Relaxed surfaces of Fe2Co5 (C2/m)

Miller indices refer to the conventional cell with roughly a = 8.9 Å, b = 2.8 Å, c = 6.4 Å, beta = 98.2°. A slab's termination, or an adsorbate's site, needn't be the most stable one. Unless it was free, the lattice is the bulk crystal's, which may come from another functional.

A (112) slab (25 Co and 10 Fe atoms, net moment 72.6 μB), relaxed in RPBE:
35
Lattice="4.7414 0 0 0.8308 8.5274 0 0 0 22.2481" pbc="T T F"
Fe 5.155 4.263 7.041
Fe 2.117 7.9 7.037
Co 3.449 0.606 7.156
Co 0.841 1.811 7.189
Co 3 3.015 7.174
Co 2.565 5.473 7.181
Co 4.709 6.708 7.166
Co 2.183 1.22 9.126
Fe 4.31 2.437 9.105
Co 1.676 3.683 9.091
Co 3.892 4.85 9.084
Fe 1.255 6.099 9.098
Co 3.371 7.318 9.074
Co 0.847 8.519 9.089
Fe 3.458 0.603 11.116
Co 0.838 1.841 11.132
Co 3.019 3.039 11.116
Fe 5.14 4.277 11.132
Co 2.538 5.485 11.09
Co 4.714 6.703 11.124
Co 2.15 7.922 11.158
Fe 4.288 2.442 13.144
Co 1.673 3.66 13.122
Co 4.706 0.03 13.164
Co 2.181 1.197 13.158
Co 3.841 4.888 13.159
Co 1.317 6.089 13.174
Fe 3.433 7.308 13.15
Co 0.857 1.864 15.075
Co 3.016 3.069 15.059
Co 5.149 4.273 15.093
Co 4.72 6.699 15.082
Co 2.123 7.934 15.067
Fe 3.443 0.616 15.207
Fe 2.57 5.507 15.211

A (112) slab with O added as an adsorbate (50 Co, 20 Fe and 1 O atoms, net moment 145.8 μB), relaxed in RPBE with the first 42 atoms held:
71
Lattice="-3.9106 8.5274 0 -9.4828 0 0 0 0 22.2481" pbc="T T F"
Fe -9.069 4.263 5.791
Fe -4.327 4.263 5.791
Fe -12.107 7.9 5.787
Fe -7.366 7.9 5.787
Co -6.033 0.606 5.906
Co -1.292 0.606 5.906
Co -8.642 1.811 5.939
Co -3.9 1.811 5.939
Co -6.483 3.015 5.924
Co -1.741 3.015 5.924
Co -11.659 5.473 5.931
Co -6.918 5.473 5.931
Co -9.515 6.708 5.916
Co -4.774 6.708 5.916
Co -7.807 3.683 7.841
Co -3.066 3.683 7.841
Co -10.332 4.85 7.834
Co -5.59 4.85 7.834
Fe -8.228 6.099 7.848
Fe -3.487 6.099 7.848
Co -10.853 7.318 7.824
Co -6.112 7.318 7.824
Co -13.377 8.519 7.839
Co -8.636 8.519 7.839
Co -7.299 1.22 7.876
Co -2.558 1.22 7.876
Fe -9.914 2.437 7.855
Fe -5.173 2.437 7.855
Co -11.686 5.485 9.84
Co -6.945 5.485 9.84
Fe -6.024 0.603 9.866
Fe -1.283 0.603 9.866
Co -8.645 1.841 9.882
Co -3.904 1.841 9.882
Co -6.464 3.039 9.866
Co -1.722 3.039 9.866
Fe -9.084 4.277 9.882
Fe -4.343 4.277 9.882
Co -9.51 6.703 9.874
Co -4.768 6.703 9.874
Co -12.074 7.922 9.908
Co -7.333 7.922 9.908
Co -4.774 0.029 11.901
Co -0.027 0.033 11.911
Co -7.292 1.209 11.914
Co -2.561 1.196 11.9
Fe -9.933 2.444 11.89
Fe -5.205 2.451 11.902
Co -7.823 3.658 11.856
Co -3.063 3.654 11.852
Co -10.366 4.877 11.92
Co -5.658 4.892 11.922
Co -8.158 6.074 11.944
Co -3.428 6.083 11.917
Fe -10.793 7.303 11.886
Fe -6.05 7.303 11.907
Co -8.671 1.783 13.812
Co -3.887 1.874 13.819
Co -1.719 3.075 13.789
Co -4.28 4.287 13.8
Co -9.52 6.735 13.805
Co -4.734 6.724 13.834
Co -12.08 7.922 13.814
Co -7.37 7.959 13.816
Fe -6.025 0.628 13.94
Co -6.466 3.056 13.896
Co -9.101 4.27 13.95
Fe -1.32 0.618 13.953
Fe -11.644 5.509 13.954
Fe -6.862 5.585 14.033
O -7.543 4.159 15.048

A (112) slab (50 Co and 20 Fe atoms, net moment 145.4 μB), relaxed in RPBE with the first 42 atoms held:
70
Lattice="-3.9106 8.5274 0 -9.4828 0 0 0 0 22.2481" pbc="T T F"
Fe -9.069 4.263 5.791
Fe -4.327 4.263 5.791
Fe -12.107 7.9 5.787
Fe -7.366 7.9 5.787
Co -6.033 0.606 5.906
Co -1.292 0.606 5.906
Co -8.642 1.811 5.939
Co -3.9 1.811 5.939
Co -6.483 3.015 5.924
Co -1.741 3.015 5.924
Co -11.659 5.473 5.931
Co -6.918 5.473 5.931
Co -9.515 6.708 5.916
Co -4.774 6.708 5.916
Co -7.807 3.683 7.841
Co -3.066 3.683 7.841
Co -10.332 4.85 7.834
Co -5.59 4.85 7.834
Fe -8.228 6.099 7.848
Fe -3.487 6.099 7.848
Co -10.853 7.318 7.824
Co -6.112 7.318 7.824
Co -13.377 8.519 7.839
Co -8.636 8.519 7.839
Co -7.299 1.22 7.876
Co -2.558 1.22 7.876
Fe -9.914 2.437 7.855
Fe -5.173 2.437 7.855
Co -11.686 5.485 9.84
Co -6.945 5.485 9.84
Fe -6.024 0.603 9.866
Fe -1.283 0.603 9.866
Co -8.645 1.841 9.882
Co -3.904 1.841 9.882
Co -6.464 3.039 9.866
Co -1.722 3.039 9.866
Fe -9.084 4.277 9.882
Fe -4.343 4.277 9.882
Co -9.51 6.703 9.874
Co -4.768 6.703 9.874
Co -12.074 7.922 9.908
Co -7.333 7.922 9.908
Co -4.775 0.033 11.912
Co -0.032 0.032 11.914
Co -7.299 1.202 11.907
Co -2.558 1.2 11.906
Fe -9.933 2.445 11.894
Fe -5.192 2.447 11.893
Co -7.807 3.665 11.873
Co -3.065 3.663 11.871
Co -10.38 4.892 11.909
Co -5.641 4.893 11.91
Co -8.164 6.092 11.925
Co -3.423 6.091 11.924
Fe -10.79 7.312 11.901
Fe -6.048 7.312 11.901
Co -8.622 1.87 13.825
Co -3.88 1.872 13.823
Co -6.463 3.076 13.809
Co -1.721 3.074 13.808
Co -9.068 4.28 13.844
Co -4.33 4.281 13.841
Co -9.498 6.705 13.833
Co -4.756 6.707 13.832
Co -12.097 7.939 13.819
Co -7.358 7.942 13.818
Fe -6.036 0.622 13.955
Fe -1.298 0.621 13.956
Fe -11.648 5.511 13.96
Fe -6.908 5.514 13.963
